Relaxed structures from a DFT study of Cu on Hf's site in HfO2 (P21/c)

They can include metastable forms, forms that only their symmetry keeps from distorting, and reference structures, such as a clean host or a free molecule. Many lattices were held, and may come from another functional. Learned potentials proposed many of the starting structures, and made any amorphous part.

A supercell with the defect (1 Cu, 47 Hf and 96 O atoms, net moment 3 μB), relaxed in HSE06:
144
Lattice="-4.2489 10.3633 -5.2169 4.2489 10.3633 5.2169 11.0918 -5.1816 -5.2374" pbc="T T T"
Cu 7.783 5.214 -8.653
O 6.214 6.469 -7.981
O 6.689 3.839 -7.716
O 6.647 9.009 -7.737
O 8.484 0.887 -7.055
O 8.492 11.232 -7.058
O 8.499 6.048 -7.025
O 3.38 6.067 -7.045
Hf 5.1 4.978 -6.772
Hf 5.086 10.135 -6.767
Hf 7.313 2.368 -6.302
Hf 2.195 7.557 -6.309
Hf 7.291 7.552 -6.337
O 8.985 -1.67 -6.023
O 3.911 3.474 -6.018
O 9.027 3.465 -6.016
O -1.198 8.642 -6.019
O 3.905 8.648 -6.019
O 9.015 8.64 -6.032
O 10.747 -3.766 -5.526
O 5.736 6.447 -5.355
O 10.856 6.433 -5.351
O 5.744 11.623 -5.351
O 5.744 1.255 -5.339
O 10.854 1.25 -5.35
O 0.627 6.444 -5.339
O 0.604 11.627 -5.324
O 10.854 11.627 -5.35
O 6.217 3.929 -5.111
O 1.106 9.114 -5.111
O 6.22 9.106 -5.125
O 8.049 6.883 -4.45
O 8.057 1.709 -4.427
O 2.94 6.892 -4.426
O -2.238 11.908 -4.37
O 2.926 12.083 -4.427
O 8.067 12.08 -4.447
Hf 9.798 -2.43 -4.174
Hf 9.756 7.985 -4.154
Hf 9.795 13.216 -4.161
Hf 4.653 2.803 -4.145
Hf 9.768 2.806 -4.142
Hf -0.473 7.991 -4.142
Hf 4.657 7.988 -4.146
Hf -0.392 13.193 -4.117
Hf 4.651 13.173 -4.148
Hf 6.888 0.199 -3.702
Hf 11.979 0.207 -3.714
Hf 1.757 5.404 -3.702
Hf 6.871 5.397 -3.703
Hf 11.991 5.396 -3.702
Hf 1.764 10.572 -3.694
Hf 6.881 10.593 -3.718
Hf 11.975 10.589 -3.712
Hf 6.875 15.762 -3.704
O 8.594 -0.891 -3.419
O 3.454 4.282 -3.389
O 8.582 4.301 -3.413
O -1.61 9.492 -3.379
O 3.476 9.488 -3.416
O 8.584 9.486 -3.422
O 3.472 14.682 -3.419
O 8.581 14.659 -3.403
O 5.312 1.328 -2.725
O 10.432 1.324 -2.742
O 0.198 6.519 -2.728
O 5.301 6.506 -2.734
O 10.41 6.517 -2.742
O 0.204 11.708 -2.72
O 5.311 11.699 -2.746
O 10.42 11.715 -2.734
O 5.31 16.879 -2.732
O 5.784 -1.338 -2.503
O 0.65 3.845 -2.512
O 5.773 3.842 -2.493
O 10.894 3.844 -2.51
O 0.678 9.028 -2.496
O 5.783 9.024 -2.508
O 10.892 9.036 -2.516
O 0.672 14.219 -2.504
O 5.778 14.213 -2.506
O 2.49 0.875 -1.772
O 7.621 0.869 -1.818
O 2.497 6.04 -1.812
O 7.617 6.059 -1.824
O 12.714 6.06 -1.839
O 2.504 11.232 -1.813
O 7.618 11.245 -1.83
O 2.495 16.437 -1.813
Hf 4.218 -0.216 -1.528
Hf 4.197 4.943 -1.521
Hf -0.912 4.969 -1.525
Hf 9.335 4.968 -1.539
Hf -0.872 10.127 -1.516
Hf 4.224 10.145 -1.537
Hf 9.33 10.153 -1.543
Hf -0.897 15.325 -1.517
Hf 4.213 15.341 -1.539
Hf 1.256 2.377 -1.148
Hf 6.448 2.366 -1.098
Hf 11.569 2.374 -1.094
Hf 1.33 7.547 -1.082
Hf 6.436 7.553 -1.097
Hf 11.554 7.562 -1.099
Hf 1.327 12.732 -1.081
Hf 6.448 12.745 -1.099
Hf 1.313 17.958 -1.067
O 8.151 3.465 -0.811
O 13.268 3.485 -0.815
O 3.044 8.639 -0.803
O 8.148 8.656 -0.807
O 3.036 13.833 -0.816
O 3.015 3.436 -0.739
O 4.878 6.429 -0.122
O 9.984 6.442 -0.126
O 4.884 11.623 -0.146
O 0.263 3.922 0.111
O 5.349 3.923 0.123
O 10.463 3.927 0.1
O 0.25 9.094 0.119
O 5.348 9.108 0.109
O 10.456 9.107 0.101
O 0.23 14.292 0.109
O 5.348 14.297 0.1
O 0.221 19.531 0.128
O 2.083 6.87 0.793
O 7.184 6.912 0.789
O 12.299 6.888 0.775
O 2.071 12.081 0.788
O 7.187 12.076 0.791
O 2.062 17.275 0.803
Hf 3.779 7.996 1.088
Hf 8.902 7.995 1.07
Hf 3.781 13.179 1.056
Hf 6.016 5.426 1.529
Hf 6.01 10.572 1.507
O 2.569 4.212 1.833
O 2.611 9.491 1.812
O 7.725 9.496 1.812
O 2.603 14.677 1.8
O 4.466 11.697 2.429
O 4.43 6.517 2.493
O 4.922 9.039 2.722
Hf 3.369 10.181 3.721
